Relaxed structures: Al0.6875Ga0.3125As/AlAs0.625P0.375 on In0.3125Al0.6875P(110)

Each layer is strained to the substrate's lattice, and an alloy is one quasirandom cell.

Bulk Al0.6875Ga0.3125As, strained in its (110) plane (11 Al, 16 As and 5 Ga atoms), relaxed in r2SCAN+rVV10:
32
Lattice="7.9125 0 0 0 11.19 0 0 0 8.0646" pbc="T T T"
Al 0.001 0.003 1.006
Al 3.955 0.005 1.006
As 1.977 4.188 1.008
As 5.936 4.186 1.007
Al 3.959 5.601 1.01
Al 7.911 5.605 1.009
As 1.979 9.782 1.009
As 5.934 9.785 1.008
As 0 1.39 3.024
As 3.956 1.387 3.023
Al 1.98 2.805 3.026
Al 5.933 2.805 3.026
As 0.002 6.984 3.024
As 3.954 6.987 3.024
Al 1.975 8.401 3.025
Ga 5.935 8.4 3.026
Ga 0 0.004 5.042
Al 3.954 0.012 5.043
As 1.976 4.19 5.04
As 5.937 4.188 5.041
Ga 3.958 5.607 5.041
Al 7.911 5.609 5.039
As 1.981 9.784 5.039
As 5.931 9.786 5.04
As 0 1.392 7.057
As 3.957 1.39 7.058
Al 1.98 2.806 7.055
Al 5.933 2.805 7.055
As 0 6.983 7.057
As 3.957 6.987 7.058
Ga 1.977 8.402 7.053
Ga 5.937 8.402 7.054

Bulk AlAs0.625P0.375, strained in its (110) plane (AlAs0.625P0.375), relaxed in r2SCAN+rVV10:
{"group": "Pm", "cell": {"a": 7.913, "b": 7.896, "c": 11.19, "beta": 90.0}, "sites": [["Al", "1a", 0.5003, 0, 0.9933], ["Al", "1a", 0.506, 0, 0.5045], ["Al", "1a", 0.9939, 0, 0.498], ["Al", "1a", 0.9997, 0, 0.9917], ["Al", "1b", 0.5004, 0.5, 0.5085], ["Al", "1b", 0.506, 0.5, 0.9973], ["Al", "1b", 0.9938, 0.5, 0.9957], ["Al", "1b", 0.9998, 0.5, 0.502], ["Al", "2c", 0.2507, 0.2497, 0.2489], ["Al", "2c", 0.2557, 0.2439, 0.749], ["Al", "2c", 0.7445, 0.2496, 0.7529], ["Al", "2c", 0.7492, 0.2439, 0.253], ["As", "1a", 0.2521, 0, 0.3775], ["As", "1b", 0.2515, 0.5, 0.8729], ["As", "1b", 0.2523, 0.5, 0.3773], ["As", "1b", 0.7478, 0.5, 0.3771], ["As", "2c", 0.5019, 0.2481, 0.123], ["As", "2c", 0.998, 0.2481, 0.1228], ["As", "2c", 0.9982, 0.2481, 0.6275], ["P", "1a", 0.2517, 0, 0.873], ["P", "1a", 0.7478, 0, 0.3773], ["P", "1a", 0.7483, 0, 0.8729], ["P", "1b", 0.7482, 0.5, 0.8726], ["P", "2c", 0.502, 0.2481, 0.6271]]}

A superlattice of the two layers (54 Al, 52 As, 10 Ga and 12 P atoms), relaxed in r2SCAN:
128
Lattice="7.9125 0 0 0 11.19 0 0 0 31.9205" pbc="T T T"
Al 3.958 0.008 1.032
As 1.987 4.206 1.006
As 5.927 4.202 0.986
Al 3.96 5.644 0.951
Al 7.91 5.612 1.014
As 1.985 9.772 0.991
As 5.928 9.776 0.998
Al 7.912 11.189 1.013
As 0.001 1.403 3.016
As 3.955 1.401 3.033
Al 1.983 2.822 3.025
Al 5.93 2.819 3.011
As 0.004 6.99 3.03
As 3.952 6.993 2.999
Al 1.976 8.411 3.02
Ga 5.935 8.404 3.026
Ga 0 0.018 5.037
Al 3.954 0.022 5.046
As 1.974 4.198 5.042
As 5.938 4.195 5.032
Ga 3.958 5.615 5.025
Al 7.91 5.617 5.043
As 1.981 9.794 5.034
As 5.931 9.796 5.039
Al 5.932 2.815 7.048
As 3.957 6.995 7.048
As 3.957 1.399 7.059
As 7.911 1.402 7.055
Al 1.98 2.814 7.055
As 7.912 6.994 7.057
Ga 1.977 8.412 7.051
Ga 5.936 8.413 7.056
Al 0.001 0.013 9.069
Al 3.955 0.014 9.069
As 1.977 4.2 9.07
As 5.935 4.196 9.065
Al 3.959 5.611 9.07
Al 7.91 5.614 9.07
As 1.979 9.792 9.071
As 5.933 9.794 9.079
As 0 1.405 11.081
As 3.955 1.401 11.08
Al 1.98 2.819 11.087
Al 5.932 2.816 11.085
As 0.002 6.991 11.083
As 3.952 6.993 11.091
Al 1.974 8.409 11.086
Ga 5.935 8.407 11.1
Al 3.955 0.021 13.092
Ga 7.911 0.02 13.1
As 1.974 4.196 13.108
As 5.938 4.194 13.104
Ga 3.96 5.616 13.115
Al 7.908 5.619 13.098
As 1.98 9.795 13.096
As 5.931 9.797 13.116
As 3.963 1.387 15.108
As 7.906 1.389 15.126
Al 1.983 2.802 15.118
Al 5.93 2.814 15.119
As 3.962 7.004 15.136
As 7.906 7.001 15.108
Ga 1.977 8.411 15.111
Ga 5.936 8.435 15.153
As 1.987 4.205 17.117
As 5.926 4.203 17.136
Al 7.912 5.609 17.112
As 1.984 9.78 17.134
P 5.927 9.773 17.124
Al 7.863 11.145 17.11
Al 4.004 11.155 17.092
Al 3.958 5.646 17.176
As 3.972 1.362 19.095
As 7.896 1.363 19.11
Al 1.981 2.769 19.092
P 3.973 7.013 19.128
As 7.898 7.016 19.099
Al 2.022 8.373 19.142
Al 5.892 8.422 19.093
Al 5.93 2.817 19.152
As 1.995 4.214 21.061
P 5.917 4.214 21.072
Al 4.003 5.637 21.078
Al 7.865 5.565 21.061
P 1.992 9.759 21.069
P 5.921 9.759 21.066
Al 3.959 11.107 21.061
Al 7.91 11.086 21.067
As 3.971 1.367 23.023
As 7.898 1.366 23.025
Al 1.984 2.777 23.035
Al 5.929 2.822 22.995
P 3.971 7.009 23.033
As 7.9 7.011 23.024
Al 2.023 8.372 22.996
Al 5.892 8.415 23.035
As 1.996 4.21 25.015
As 5.918 4.208 25.018
Al 7.911 5.608 25.016
Al 3.96 5.678 25.015
As 1.99 9.76 25.016
P 5.921 9.758 25.008
Al 7.863 11.134 25.015
Al 4.004 11.151 25.015
As 3.972 1.363 27.01
As 7.897 1.362 27.007
Al 1.984 2.772 26.991
Al 5.928 2.82 27.039
P 3.972 7.011 26.996
As 7.899 7.013 27.007
Al 2.023 8.373 27.037
Al 5.891 8.418 26.981
Al 4.001 5.635 28.948
As 1.995 4.216 28.957
P 5.916 4.214 28.961
Al 7.867 5.561 28.966
P 1.993 9.758 28.966
P 5.921 9.758 28.95
Al 3.958 11.107 28.975
Al 7.912 11.085 28.968
As 3.966 1.378 30.935
As 7.904 1.378 30.918
Al 1.982 2.788 30.933
Al 5.931 2.822 30.886
P 3.964 6.998 30.904
As 7.907 7.002 30.933
Al 2.024 8.373 30.892
Al 5.891 8.386 30.895
